Relaxed point defects in OsIrTeSSbSe (Pc)

Each is one defect in a periodic cell, named by the atoms that it adds and removes. Nearby atoms may have rearranged, and its site needn't be the most stable one. Unless it was free, the lattice is the bulk crystal's, which may come from another functional.

Os in place of one Sb atom (Ir8Os9S8Sb7Se8Te8, charge +3), loosely relaxed in r2SCAN+rVV10:
48
Lattice="-5.9835 -6.1177 6.1243 5.9835 -6.1177 -6.1243 6.2961 -6.1177 6.1247" pbc="T T T"
Sb 5.258 -6.922 -2.367
S 3.707 -3.814 -2.351
Se 6.821 -9.944 -0.762
Te 2.272 -6.917 -0.761
Os 3.025 -10.593 -0.08
Os 9.154 -10.582 -0.067
Os 3.028 -4.473 -0.062
Ir 6.041 -7.701 0.014
Sb 5.328 -11.443 0.738
S 3.792 -8.436 0.663
Sb 5.314 -5.327 0.718
Se 0.76 -2.292 2.242
Te 2.352 -11.415 2.294
Te 8.492 -11.419 2.312
Se 0.823 -8.384 2.306
Se 6.863 -8.404 2.311
Te 2.362 -5.263 2.312
Os 3.114 -13.867 2.977
Os 9.253 -13.878 2.987
Os 3.383 -7.698 3.035
Ir 0.004 -10.652 3.089
Ir 6.121 -10.673 3.1
Ir -0.02 -4.546 3.087
Os 5.527 -7.026 3.679
Sb 5.417 -13.091 3.788
S 3.897 -9.974 3.806
Sb -0.73 -6.925 3.798
S -2.28 -3.821 3.763
S 3.827 -3.805 3.796
Se 7.003 -16.048 5.365
Te 2.433 -13.044 5.357
Se 6.996 -9.951 5.362
Se 0.844 -9.948 5.359
Te -3.704 -6.904 5.351
Te 2.462 -6.897 5.4
Os 3.174 -10.585 6.043
Ir 6.122 -7.659 5.993
Ir 0.061 -7.709 6.136
Ir 6.216 -13.808 6.153
Sb 5.471 -17.507 6.845
S 3.923 -14.525 6.834
S -2.203 -8.418 6.819
S 3.915 -8.428 6.819
Sb 5.478 -11.425 6.862
Te 2.523 -11.432 8.422
Se 0.929 -8.468 8.415
Os 3.247 -13.857 9.12
Ir 0.093 -10.796 9.28

Os in place of one Sb atom (Ir8Os9S8Sb7Se8Te8, charge -1), relaxed in r2SCAN+rVV10:
48
Lattice="-5.9835 -6.1177 6.1243 5.9835 -6.1177 -6.1243 6.2961 -6.1177 6.1247" pbc="T T T"
S 3.713 -3.794 -2.355
Sb 5.268 -6.93 -2.34
Se 6.838 -9.942 -0.754
Te 2.273 -6.915 -0.775
Os 3.041 -10.601 -0.081
Os 9.183 -10.593 -0.084
Os 3.045 -4.474 -0.089
Ir 6.045 -7.697 0.02
Sb 5.334 -11.442 0.736
Sb 11.471 -11.439 0.71
S 3.807 -8.463 0.706
Sb 5.318 -5.339 0.748
Te 2.351 -11.428 2.289
Te 8.481 -11.427 2.29
Se 0.799 -8.404 2.292
Te 2.355 -5.315 2.285
Se 0.791 -2.303 2.284
Se 6.78 -8.293 2.4
Os 3.128 -13.869 2.983
Os 9.269 -13.876 2.968
Os 3.24 -7.76 2.955
Ir -0.013 -10.656 3.073
Ir 6.116 -10.65 3.089
Ir -0.019 -4.545 3.092
Sb 5.429 -13.053 3.786
S 3.904 -9.92 3.791
Sb -0.732 -6.936 3.792
Os 5.409 -6.924 3.774
S -2.275 -3.812 3.764
S 3.861 -3.81 3.789
Te 2.426 -13.04 5.35
Te -3.754 -6.911 5.331
Te 2.466 -6.91 5.343
Se 7.004 -16.058 5.359
Se 0.855 -9.95 5.36
Se 7.004 -9.946 5.353
Os 3.197 -10.599 6.044
Ir 6.21 -13.815 6.141
Ir 0.068 -7.705 6.13
Ir 6.172 -7.705 6.095
S 3.927 -14.547 6.845
S -2.186 -8.435 6.833
S 3.952 -8.434 6.836
Sb 5.493 -11.432 6.863
Te 2.496 -11.451 8.404
Se 0.942 -8.435 8.411
Os 3.26 -13.875 9.109
Ir 0.129 -10.724 9.23

Os in place of one Sb atom (Ir8Os9S8Sb7Se8Te8, charge +2, atomic moments summing to 1 μB), loosely relaxed in r2SCAN+rVV10:
48
Lattice="-5.9835 -6.1177 6.1243 5.9835 -6.1177 -6.1243 6.2961 -6.1177 6.1247" pbc="T T T"
S 9.795 -9.908 -2.323
Sb 5.244 -6.911 -2.345
S 3.697 -3.798 -2.343
Te 2.257 -6.904 -0.751
Se 6.812 -9.929 -0.747
Os 3.017 -10.587 -0.061
Os 9.147 -10.568 -0.056
Os 3.015 -4.462 -0.058
Ir 6.022 -7.687 0.03
Sb 11.447 -11.386 0.727
S 3.774 -8.423 0.684
Sb 5.298 -5.315 0.739
Sb 5.319 -11.425 0.75
Te 2.34 -11.4 2.31
Te 8.483 -11.405 2.321
Se 0.796 -8.377 2.315
Se 6.848 -8.355 2.336
Te 2.356 -5.259 2.32
Se 0.75 -2.275 2.264
Os 9.239 -13.864 2.997
Os 3.1 -13.849 2.997
Os 3.316 -7.698 3.044
Ir 6.113 -10.657 3.114
Ir -0.011 -10.642 3.103
Ir -0.026 -4.53 3.101
Os 5.495 -6.983 3.697
Sb 5.405 -13.07 3.797
S 3.889 -9.955 3.808
Sb -0.739 -6.91 3.807
S -2.291 -3.806 3.776
Se 6.992 -16.04 5.379
Te 2.413 -13.029 5.378
Se 0.836 -9.937 5.376
Se 6.981 -9.934 5.371
Te -3.726 -6.898 5.366
Te 2.449 -6.884 5.403
Ir 6.117 -7.661 6.041
Os 3.172 -10.58 6.061
Ir 0.052 -7.694 6.145
Ir 6.198 -13.796 6.156
S 3.909 -14.511 6.847
S -2.216 -8.405 6.833
S 3.911 -8.413 6.836
Sb 5.475 -11.413 6.876
Te 2.508 -11.414 8.436
Se 0.918 -8.445 8.424
Os 3.238 -13.844 9.134
Ir 0.081 -10.756 9.272

Os in place of one Te atom (Ir8Os9S8Sb8Se8Te7, charge +2), loosely relaxed in r2SCAN+rVV10:
48
Lattice="-5.9835 -6.1177 6.1243 5.9835 -6.1177 -6.1243 6.2961 -6.1177 6.1247" pbc="T T T"
Sb 5.274 -6.919 -2.348
S 3.666 -3.803 -2.337
Se 6.824 -9.953 -0.766
Te 2.271 -6.926 -0.771
Os 9.177 -10.601 -0.06
Os 3.023 -4.47 -0.069
Ir 6.046 -7.704 0.009
Os 2.942 -10.669 0.154
Sb 11.498 -11.457 0.731
S 3.778 -8.393 0.716
Sb 5.327 -5.317 0.726
Sb 5.347 -11.46 0.766
Te 8.516 -11.422 2.298
Se 0.78 -8.413 2.265
Se 6.916 -8.42 2.281
Te 2.371 -5.284 2.32
Se 0.757 -2.291 2.26
Os 2.52 -11.329 2.389
Os 3.033 -13.632 2.86
Os 9.248 -13.843 2.981
Ir 0.222 -10.716 3.016
Os 3.086 -7.732 2.966
Ir 6.173 -10.675 3.075
Ir 0.009 -4.543 3.083
S 3.803 -9.975 3.719
S -2.255 -3.788 3.732
Sb 5.422 -13.042 3.792
Sb -0.735 -6.932 3.781
Sb 5.399 -6.943 3.777
S 3.89 -3.849 3.799
Se 6.974 -9.966 5.346
Se 0.846 -9.942 5.347
Se 6.998 -16.067 5.352
Te 2.404 -13.01 5.355
Te -3.739 -6.956 5.388
Te 2.432 -6.932 5.358
Ir 6.194 -13.828 6.14
Os 3.172 -10.616 6.056
Ir 0.051 -7.704 6.13
Ir 6.183 -7.725 6.127
S 3.929 -14.537 6.82
S -2.195 -8.407 6.794
S 3.932 -8.423 6.808
Sb 5.481 -11.44 6.864
Te 2.526 -11.411 8.436
Se 0.923 -8.414 8.408
Os 3.253 -13.85 9.107
Ir 0.167 -10.67 9.203

Os in place of one Te atom (Ir8Os9S8Sb8Se8Te7, charge +4), loosely relaxed in r2SCAN+rVV10:
48
Lattice="-5.9835 -6.1177 6.1243 5.9835 -6.1177 -6.1243 6.2961 -6.1177 6.1247" pbc="T T T"
Sb 5.257 -6.914 -2.344
S 3.662 -3.805 -2.345
Se 6.829 -9.949 -0.769
Te 2.273 -6.926 -0.768
Os 9.174 -10.606 -0.074
Os 3.026 -4.476 -0.08
Ir 6.046 -7.706 0.004
Os 2.933 -10.675 0.172
Sb 5.347 -11.464 0.75
Sb 11.494 -11.448 0.728
S 3.787 -8.399 0.718
Sb 5.338 -5.314 0.723
Se 0.763 -8.377 2.246
Te 8.5 -11.422 2.294
Se 6.908 -8.419 2.268
Te 2.379 -5.288 2.326
Se 0.755 -2.292 2.26
Os 2.544 -11.302 2.412
Os 3.018 -13.61 2.843
Os 9.249 -13.845 2.976
Ir 0.23 -10.702 3.01
Os 3.096 -7.834 2.975
Ir 6.132 -10.665 3.084
Ir 0.014 -4.537 3.087
S -2.251 -3.785 3.72
Sb 5.423 -13.051 3.802
S 3.872 -9.95 3.779
Sb -0.746 -6.925 3.788
Sb 5.402 -6.919 3.771
S 3.895 -3.865 3.798
Se 7.008 -16.061 5.347
Se 0.851 -9.94 5.342
Te 2.407 -13.014 5.361
Se 6.994 -9.969 5.366
Te -3.744 -6.962 5.38
Te 2.421 -6.948 5.366
Os 3.191 -10.594 6.022
Ir 6.198 -13.828 6.135
Ir 0.04 -7.71 6.131
Ir 6.167 -7.738 6.128
S 3.924 -14.537 6.812
S -2.199 -8.416 6.79
S 3.917 -8.422 6.84
Sb 5.487 -11.441 6.87
Te 2.533 -11.404 8.435
Se 0.91 -8.416 8.409
Os 3.239 -13.862 9.097
Ir 0.167 -10.667 9.204

Os in place of one Te atom (Ir8Os9S8Sb8Se8Te7, charge +1, atomic moments summing to 0.9 μB), loosely relaxed in r2SCAN+rVV10:
48
Lattice="-5.9835 -6.1177 6.1243 5.9835 -6.1177 -6.1243 6.2961 -6.1177 6.1247" pbc="T T T"
S 3.683 -3.805 -2.351
Sb 5.276 -6.908 -2.342
Se 6.828 -9.953 -0.761
Te 2.273 -6.927 -0.775
Os 9.186 -10.613 -0.065
Os 3.029 -4.479 -0.075
Ir 6.044 -7.704 0.013
Os 2.946 -10.657 0.12
Sb 11.508 -11.455 0.742
S 3.773 -8.401 0.722
Sb 5.332 -5.31 0.725
Sb 5.338 -11.457 0.767
Te 8.516 -11.416 2.301
Se 0.781 -8.418 2.272
Se 6.92 -8.416 2.285
Te 2.369 -5.292 2.309
Se 0.754 -2.29 2.268
Os 2.533 -11.347 2.366
Os 3.03 -13.649 2.887
Os 9.257 -13.843 2.977
Ir 0.164 -10.695 3.031
Os 3.085 -7.727 2.968
Ir 6.164 -10.668 3.076
Ir 0.01 -4.543 3.085
S 3.818 -10.004 3.715
S -2.257 -3.788 3.735
Sb 5.42 -13.039 3.794
Sb -0.73 -6.932 3.783
Sb 5.399 -6.945 3.783
S 3.889 -3.853 3.793
Se 6.994 -16.066 5.35
Se 6.976 -9.966 5.347
Se 0.854 -9.938 5.344
Te 2.399 -13.002 5.353
Te -3.735 -6.954 5.384
Te 2.424 -6.933 5.359
Ir 6.196 -13.825 6.141
Os 3.168 -10.611 6.063
Ir 0.05 -7.704 6.138
Ir 6.191 -7.726 6.13
S 3.929 -14.543 6.812
S -2.208 -8.405 6.794
S 3.931 -8.418 6.807
Sb 5.478 -11.437 6.863
Te 2.523 -11.412 8.431
Se 0.926 -8.412 8.414
Os 3.26 -13.842 9.101
Ir 0.165 -10.672 9.207

Os in place of one Te atom (Ir8Os9S8Sb8Se8Te7, charge +3, atomic moments summing to 0.9 μB), loosely relaxed in r2SCAN+rVV10:
48
Lattice="-5.9835 -6.1177 6.1243 5.9835 -6.1177 -6.1243 6.2961 -6.1177 6.1247" pbc="T T T"
Sb 5.265 -6.918 -2.346
S 3.671 -3.807 -2.345
Se 6.829 -9.951 -0.765
Te 2.272 -6.923 -0.77
Os 9.182 -10.606 -0.072
Os 3.026 -4.47 -0.078
Ir 6.045 -7.705 0.005
Os 2.932 -10.67 0.168
Sb 11.499 -11.455 0.733
S 3.782 -8.396 0.716
Sb 5.332 -5.315 0.726
Sb 5.343 -11.461 0.757
Te 8.509 -11.425 2.293
Se 0.767 -8.398 2.258
Se 6.913 -8.418 2.274
Te 2.375 -5.285 2.319
Se 0.756 -2.29 2.261
Os 2.533 -11.312 2.405
Os 3.023 -13.616 2.85
Os 9.25 -13.847 2.978
Ir 0.223 -10.712 3.017
Os 3.088 -7.783 2.965
Ir 6.157 -10.669 3.073
Ir 0.012 -4.54 3.087
S 3.84 -9.966 3.749
S -2.253 -3.789 3.729
Sb 5.421 -13.044 3.797
Sb -0.741 -6.927 3.788
Sb 5.399 -6.932 3.775
S 3.897 -3.86 3.796
Se 0.849 -9.941 5.346
Se 6.999 -16.062 5.353
Te 2.405 -13.011 5.357
Se 6.982 -9.967 5.351
Te -3.743 -6.955 5.381
Te 2.426 -6.942 5.361
Os 3.18 -10.607 6.046
Ir 6.195 -13.825 6.139
Ir 0.046 -7.708 6.133
Ir 6.176 -7.732 6.128
S 3.928 -14.538 6.814
S -2.199 -8.407 6.79
S 3.926 -8.424 6.823
Sb 5.485 -11.437 6.867
Te 2.531 -11.409 8.437
Se 0.915 -8.415 8.411
Os 3.248 -13.859 9.101
Ir 0.169 -10.671 9.206

Os in place of one Se atom (Ir8Os9S8Sb8Se7Te8, charge +2), loosely relaxed in r2SCAN+rVV10:
48
Lattice="-5.9835 -6.1177 6.1243 5.9835 -6.1177 -6.1243 6.2961 -6.1177 6.1247" pbc="T T T"
Se 6.755 -8.383 -3.843
S 3.715 -3.825 -2.371
Sb 5.253 -6.914 -2.323
Se 6.847 -9.937 -0.773
Te 2.297 -6.92 -0.788
Os 3.048 -10.607 -0.098
Os 9.185 -10.601 -0.09
Os 3.04 -4.498 -0.098
Ir 6.072 -7.698 0.025
Ir -0.026 -7.732 0.095
Sb 5.349 -11.423 0.737
S 3.781 -8.446 0.667
Sb 5.341 -5.314 0.721
Se 6.918 -14.529 2.308
Te 2.394 -11.446 2.264
Te 8.512 -11.426 2.288
Se 6.912 -8.417 2.286
Te 2.34 -5.294 2.272
Os 0.685 -8.328 2.362
Os 2.936 -7.841 2.903
Os 3.105 -13.885 2.967
Os 9.249 -13.867 2.97
Ir 0.048 -10.585 3.042
Ir 6.145 -10.651 3.077
Ir -0.002 -4.491 3.085
S -2.27 -3.815 3.747
S 3.881 -3.829 3.75
Sb 5.411 -13.039 3.799
S 3.882 -9.976 3.762
Sb 5.395 -6.925 3.789
Sb -0.743 -6.864 3.853
Se 7.025 -16.081 5.326
Te 2.447 -13.052 5.348
Se 7 -9.953 5.346
Se 0.881 -9.947 5.351
Te -3.696 -6.941 5.353
Te 2.442 -6.929 5.377
Os 3.203 -10.611 6.024
Ir 6.211 -7.703 6.137
Ir 0.093 -7.697 6.18
Sb 5.504 -17.542 6.828
S 3.94 -14.555 6.821
S -2.185 -8.422 6.82
S 3.954 -8.425 6.809
Sb 5.504 -11.422 6.861
Te 2.521 -11.434 8.406
Os 3.263 -13.884 9.089
Ir 0.151 -10.658 9.192

Os in place of one Se atom (Ir8Os9S8Sb8Se7Te8, charge +4), loosely relaxed in r2SCAN+rVV10:
48
Lattice="-5.9835 -6.1177 6.1243 5.9835 -6.1177 -6.1243 6.2961 -6.1177 6.1247" pbc="T T T"
Se 6.75 -8.414 -3.823
Sb 5.268 -6.91 -2.346
S 3.679 -3.822 -2.348
Se 6.825 -9.945 -0.782
Te 2.295 -6.878 -0.808
Os 9.169 -10.606 -0.101
Os 3.028 -4.489 -0.092
Os 2.951 -10.523 0.018
Ir 6.078 -7.693 0.022
Ir -0.061 -7.716 0.141
Sb 5.34 -11.434 0.714
Sb 11.442 -11.447 0.722
S 3.845 -8.378 0.651
Sb 5.332 -5.315 0.716
Os 1.332 -8.969 1.722
Te 2.425 -11.495 2.349
Te 8.494 -11.418 2.278
Se 6.912 -8.413 2.288
Te 2.335 -5.293 2.282
Os 2.96 -7.817 2.936
Os 3.125 -13.89 3.006
Os 9.25 -13.859 2.965
Ir 6.141 -10.654 3.083
Ir -0.004 -10.5 3.068
Ir -0.001 -4.56 3.074
Sb -0.59 -7.069 3.647
S -2.28 -3.825 3.744
S 3.861 -3.845 3.747
Sb 5.443 -13.057 3.8
S 3.905 -9.99 3.81
Sb 5.411 -6.953 3.795
Se 6.961 -16.096 5.303
Se 6.995 -9.938 5.346
Te 2.451 -13.058 5.377
Se 0.86 -9.945 5.366
Te -3.679 -6.947 5.36
Te 2.425 -6.925 5.384
Os 3.192 -10.61 6.026
Ir 0.077 -7.722 6.12
Ir 6.212 -7.701 6.158
S 3.924 -14.561 6.825
S -2.188 -8.424 6.821
S 3.947 -8.421 6.819
Sb 5.481 -11.402 6.852
Te 2.508 -11.43 8.427
Se 0.925 -8.414 8.404
Os 3.303 -13.881 9.086
Ir 0.116 -10.668 9.187

Os in place of one Se atom (Ir8Os9S8Sb8Se7Te8, charge -2), loosely relaxed in r2SCAN+rVV10:
48
Lattice="-5.9835 -6.1177 6.1243 5.9835 -6.1177 -6.1243 6.2961 -6.1177 6.1247" pbc="T T T"
S 3.741 -3.806 -2.354
Sb 5.245 -6.946 -2.316
Se 6.852 -9.952 -0.782
Te 2.265 -6.92 -0.803
Os 3.041 -10.611 -0.102
Os 9.195 -10.617 -0.112
Os 3.04 -4.503 -0.11
Ir 6.07 -7.722 0.026
Sb 5.335 -11.453 0.708
Sb 11.48 -11.432 0.732
S 3.811 -8.459 0.695
Sb 5.341 -5.332 0.722
Os 0.85 -8.475 2.242
Te 2.346 -11.459 2.264
Te 8.501 -11.459 2.264
Se 6.938 -8.422 2.29
Te 2.32 -5.356 2.256
Se 0.772 -2.306 2.286
Os 3.121 -13.897 2.935
Os 3.076 -7.795 2.942
Os 9.258 -13.904 2.972
Ir 6.136 -10.664 3.045
Ir -0.021 -10.657 3.081
Ir -0.007 -4.541 3.077
Sb -0.612 -7.02 3.719
Sb 5.405 -13.05 3.762
S 3.897 -9.929 3.756
Sb 5.416 -6.923 3.815
S -2.253 -3.833 3.763
S 3.898 -3.827 3.762
Se 7.014 -16.065 5.338
Te 2.45 -13.05 5.319
Se 0.875 -9.944 5.333
Se 7.002 -9.948 5.334
Te -3.679 -6.929 5.318
Te 2.426 -6.917 5.331
Os 3.204 -10.615 6.021
Ir 6.226 -13.804 6.138
Ir 6.235 -7.702 6.146
Ir 0.075 -7.713 6.155
S 3.989 -14.564 6.829
S -2.178 -8.452 6.832
S 3.976 -8.452 6.83
Sb 5.494 -11.439 6.857
Te 2.517 -11.461 8.389
Se 0.947 -8.437 8.399
Os 3.289 -13.881 9.085
Ir 0.161 -10.674 9.196

Os in place of one Se atom (Ir8Os9S8Sb8Se7Te8, charge -4), loosely relaxed in r2SCAN+rVV10:
48
Lattice="-5.9835 -6.1177 6.1243 5.9835 -6.1177 -6.1243 6.2961 -6.1177 6.1247" pbc="T T T"
Sb 5.23 -6.937 -2.301
Se 6.846 -9.932 -0.772
Te 2.245 -6.881 -0.806
Os 3.036 -10.581 -0.086
Os 9.191 -10.591 -0.1
Os 3.038 -4.468 -0.085
Ir 6.04 -7.709 0.037
Sb 5.32 -11.439 0.721
S 3.803 -8.447 0.742
Sb 5.328 -5.316 0.737
Sb 11.471 -11.41 0.757
Os 0.854 -8.465 2.2
Te 8.477 -11.46 2.267
Te 2.315 -11.446 2.268
Se 6.922 -8.411 2.303
Te 2.309 -5.367 2.268
Se 0.769 -2.302 2.295
Os 3.114 -13.884 2.94
Os 9.25 -13.894 2.978
Os 3.117 -7.785 2.964
Ir -0.041 -10.659 3.115
Ir 6.116 -10.65 3.06
Ir -0.013 -4.538 3.088
Sb -0.603 -7.045 3.682
Sb 5.385 -13.028 3.765
S -2.239 -9.897 3.8
S 3.895 -9.897 3.789
Sb 5.413 -6.904 3.83
S -2.242 -3.797 3.799
S 3.892 -3.802 3.777
Te 2.411 -13.01 5.317
Se 0.864 -9.918 5.344
Se 6.997 -9.92 5.349
Te -3.697 -6.892 5.312
Te 2.407 -6.887 5.324
Se 7.004 -16.037 5.35
Os 3.201 -10.578 6.032
Ir 6.2 -13.771 6.122
Ir 0.061 -7.694 6.149
Ir 6.223 -7.677 6.159
S 3.985 -14.565 6.86
Sb 5.48 -11.426 6.869
S -2.185 -8.437 6.854
S 3.978 -8.446 6.86
Te 2.499 -11.469 8.387
Se 0.941 -8.427 8.398
Os 3.284 -13.888 9.096
Ir 0.152 -10.66 9.206

Os in place of one Se atom (Ir8Os9S8Sb8Se7Te8, charge +1, atomic moments summing to 1 μB), loosely relaxed in r2SCAN+rVV10:
48
Lattice="-5.9835 -6.1177 6.1243 5.9835 -6.1177 -6.1243 6.2961 -6.1177 6.1247" pbc="T T T"
Se 6.755 -8.391 -3.835
S 3.717 -3.818 -2.369
Sb 5.256 -6.915 -2.325
Se 6.844 -9.941 -0.771
Te 2.286 -6.925 -0.781
Os 3.048 -10.607 -0.1
Os 9.184 -10.613 -0.1
Os 3.04 -4.501 -0.1
Ir 6.073 -7.7 0.026
Ir -0.054 -7.728 0.068
Sb 5.345 -11.427 0.738
S 3.782 -8.441 0.663
Sb 5.338 -5.317 0.726
Se 6.919 -14.532 2.303
Te 2.378 -11.43 2.267
Te 8.509 -11.429 2.283
Se 6.911 -8.413 2.289
Os 0.728 -8.334 2.326
Te 2.336 -5.307 2.267
Os 2.997 -7.812 2.917
Os 3.112 -13.874 2.961
Os 9.25 -13.868 2.973
Ir 6.147 -10.652 3.078
Ir 0.028 -10.59 3.064
Ir -0.001 -4.504 3.086
S -2.267 -3.814 3.743
S 3.878 -3.826 3.747
Sb 5.41 -13.038 3.788
S 3.882 -9.968 3.754
Sb -0.722 -6.887 3.834
Sb 5.407 -6.919 3.807
Se 7.021 -16.077 5.33
Te 2.447 -13.057 5.346
Se 0.873 -9.945 5.357
Se 6.997 -9.944 5.352
Te -3.697 -6.937 5.354
Te 2.432 -6.939 5.367
Os 3.201 -10.615 6.023
Ir 6.213 -7.691 6.149
Ir 0.081 -7.7 6.18
Sb 5.503 -17.532 6.845
S 3.938 -14.557 6.821
S -2.192 -8.423 6.824
S 3.955 -8.426 6.813
Sb 5.5 -11.426 6.862
Te 2.518 -11.435 8.405
Os 3.259 -13.878 9.098
Ir 0.151 -10.659 9.199

Os in place of one Se atom (Ir8Os9S8Sb8Se7Te8, charge +3, atomic moments summing to 0.9 μB), loosely relaxed in r2SCAN+rVV10:
48
Lattice="-5.9835 -6.1177 6.1243 5.9835 -6.1177 -6.1243 6.2961 -6.1177 6.1247" pbc="T T T"
Sb 5.26 -6.934 -2.344
S 3.676 -3.831 -2.347
Se 6.824 -9.952 -0.787
Te 2.281 -6.877 -0.8
Os 9.165 -10.604 -0.095
Os 3.03 -4.483 -0.087
Os 2.971 -10.538 0.001
Ir 6.078 -7.696 0.021
Ir -0.081 -7.698 0.09
Sb 5.337 -11.441 0.705
Sb 11.439 -11.438 0.729
S 3.826 -8.384 0.656
Sb 5.331 -5.321 0.726
Os 1.258 -8.887 1.816
Te 2.408 -11.467 2.337
Te 8.486 -11.425 2.281
Se 6.91 -8.413 2.286
Te 2.34 -5.284 2.286
Se 0.767 -2.297 2.294
Os 2.981 -7.8 2.946
Os 3.119 -13.887 2.991
Os 9.247 -13.87 2.976
Ir 6.132 -10.655 3.08
Ir -0.016 -10.541 3.095
Ir 0.006 -4.57 3.065
Sb -0.53 -7.149 3.576
S -2.268 -3.841 3.745
S 3.872 -3.835 3.749
Sb 5.428 -13.05 3.78
S 3.9 -9.975 3.811
Sb 5.42 -6.945 3.796
Se 6.965 -16.081 5.331
Se 6.997 -9.931 5.347
Te 2.451 -13.055 5.366
Se 0.859 -9.952 5.375
Te -3.664 -6.937 5.35
Te 2.435 -6.921 5.382
Os 3.192 -10.604 6.034
Ir 0.089 -7.719 6.113
Ir 6.219 -7.69 6.152
S 3.918 -14.552 6.826
Sb 5.482 -11.403 6.849
S -2.175 -8.416 6.809
S 3.949 -8.419 6.826
Te 2.521 -11.448 8.43
Se 0.926 -8.416 8.407
Os 3.294 -13.9 9.09
Ir 0.131 -10.667 9.196

Os in place of one Se atom (Ir8Os9S8Sb8Se7Te8, charge -1, atomic moments summing to 1.3 μB), loosely relaxed in r2SCAN+rVV10:
48
Lattice="-5.9835 -6.1177 6.1243 5.9835 -6.1177 -6.1243 6.2961 -6.1177 6.1247" pbc="T T T"
S 3.743 -3.818 -2.362
Sb 5.25 -6.946 -2.322
Se 6.854 -9.956 -0.785
Te 2.284 -6.923 -0.805
Os 3.051 -10.618 -0.105
Os 9.196 -10.619 -0.114
Os 3.052 -4.506 -0.11
Ir 6.069 -7.726 0.02
Sb 5.346 -11.448 0.719
Sb 11.487 -11.434 0.722
S 3.796 -8.459 0.676
Sb 5.346 -5.336 0.721
Te 2.375 -11.457 2.259
Te 8.506 -11.457 2.261
Os 0.769 -8.417 2.281
Se 6.924 -8.43 2.284
Te 2.332 -5.346 2.254
Se 0.775 -2.299 2.283
Os 3.118 -13.892 2.944
Os 3.067 -7.795 2.927
Os 9.255 -13.894 2.965
Ir 0.016 -10.65 3.071
Ir 6.146 -10.671 3.058
Ir -0.001 -4.529 3.071
S 3.892 -9.95 3.743
S -2.253 -3.824 3.749
Sb 5.408 -13.052 3.769
Sb -0.687 -6.951 3.775
Sb 5.421 -6.931 3.804
S 3.898 -3.833 3.758
Se 7.022 -16.078 5.333
Te 2.446 -13.059 5.331
Se 0.884 -9.954 5.342
Se 7.01 -9.954 5.337
Te -3.691 -6.936 5.332
Te 2.432 -6.928 5.33
Os 3.213 -10.626 6.015
Ir 6.242 -13.824 6.149
Ir 6.227 -7.71 6.142
Ir 0.087 -7.715 6.155
S 3.979 -14.569 6.826
S 3.972 -8.452 6.822
S -2.178 -8.447 6.827
Sb 5.505 -11.441 6.852
Te 2.522 -11.461 8.385
Se 0.941 -8.432 8.406
Os 3.27 -13.889 9.092
Ir 0.164 -10.674 9.194

Os in place of one S atom (Ir8Os9S7Sb8Se8Te8, charge +2), loosely relaxed in r2SCAN+rVV10:
48
Lattice="-5.9835 -6.1177 6.1243 5.9835 -6.1177 -6.1243 6.2961 -6.1177 6.1247" pbc="T T T"
Se 6.767 -8.399 -3.824
S 3.707 -3.807 -2.353
Sb 5.244 -6.917 -2.326
Se 6.84 -9.937 -0.768
Te 2.278 -6.924 -0.763
Os 3.048 -10.608 -0.144
Os 9.177 -10.611 -0.099
Os 3.046 -4.484 -0.09
Ir 6.058 -7.693 0.025
Sb 5.34 -11.413 0.732
Sb 11.471 -11.414 0.735
S 3.804 -8.441 0.671
Sb 5.338 -5.309 0.738
Te 2.283 -11.465 2.235
Se 6.92 -14.519 2.302
Te 8.511 -11.434 2.286
Se 0.77 -8.386 2.292
Se 6.932 -8.398 2.292
Te 2.337 -5.27 2.292
Os 3.133 -13.899 2.975
Os 9.26 -13.879 2.976
Os 3.159 -7.896 3.026
Ir -0.065 -10.641 3.089
Ir 6.103 -10.592 3.135
Ir -0.028 -4.517 3.089
Os 3.793 -10.035 3.707
Sb 5.415 -13.035 3.806
Sb -0.724 -6.911 3.812
Sb 5.448 -6.914 3.817
S -2.28 -3.825 3.755
S 3.864 -3.808 3.751
Se 0.835 -9.923 5.35
Te -3.686 -6.938 5.345
Se 6.997 -16.059 5.351
Te 2.439 -13.065 5.352
Se 7.007 -9.942 5.381
Te 2.432 -6.923 5.375
Os 3.231 -10.537 5.929
Ir 6.209 -13.813 6.15
Ir 0.081 -7.69 6.161
Ir 6.228 -7.687 6.163
S 3.945 -14.537 6.82
S -2.191 -8.424 6.827
Sb 5.499 -11.435 6.876
S 3.973 -8.388 6.856
Te 2.487 -11.446 8.439
Os 3.283 -13.882 9.1
Ir 0.125 -10.642 9.214

Os in place of one S atom (Ir8Os9S7Sb8Se8Te8, charge +4), loosely relaxed in r2SCAN+rVV10:
48
Lattice="-5.9835 -6.1177 6.1243 5.9835 -6.1177 -6.1243 6.2961 -6.1177 6.1247" pbc="T T T"
S 3.719 -3.807 -2.351
Sb 5.252 -6.912 -2.323
Se 6.845 -9.93 -0.771
Te 2.287 -6.928 -0.741
Se 0.752 -3.901 -0.704
Os 3.041 -10.58 -0.059
Os 9.177 -10.598 -0.089
Os 3.067 -4.484 -0.077
Ir 6.064 -7.684 0.025
Sb 5.345 -11.424 0.734
Sb 11.489 -11.435 0.717
S 3.809 -8.432 0.69
Se 6.911 -14.5 2.309
Te 2.375 -11.389 2.307
Te 8.539 -11.417 2.3
Se 0.776 -8.386 2.289
Se 6.949 -8.386 2.267
Te 2.366 -5.284 2.325
Se 0.759 -2.276 2.272
Os 9.243 -13.866 3.002
Os 3.114 -13.843 2.961
Os 3.145 -7.913 3.046
Ir 0.013 -10.655 3.085
Ir 6.127 -10.621 3.099
Ir -0.012 -4.526 3.098
Sb 5.45 -6.843 3.724
S 3.86 -3.789 3.746
Sb 5.411 -13.033 3.811
Sb -0.728 -6.915 3.813
S -2.274 -3.816 3.786
Os 4.478 -9.403 4.359
Se 0.847 -9.914 5.339
Se 7 -16.052 5.358
Te 2.428 -13.05 5.355
Te -3.709 -6.954 5.359
Te 2.391 -6.89 5.397
Os 3.199 -10.542 5.962
Ir 6.091 -7.806 6.081
Ir 6.208 -13.814 6.159
Ir 0.061 -7.686 6.162
S 3.954 -14.527 6.827
S -2.196 -8.416 6.828
Sb 5.481 -11.474 6.917
Sb -0.621 -11.406 6.857
S 3.877 -8.362 6.922
Te 2.525 -11.416 8.456
Os 3.277 -13.867 9.106
Ir 0.157 -10.613 9.208
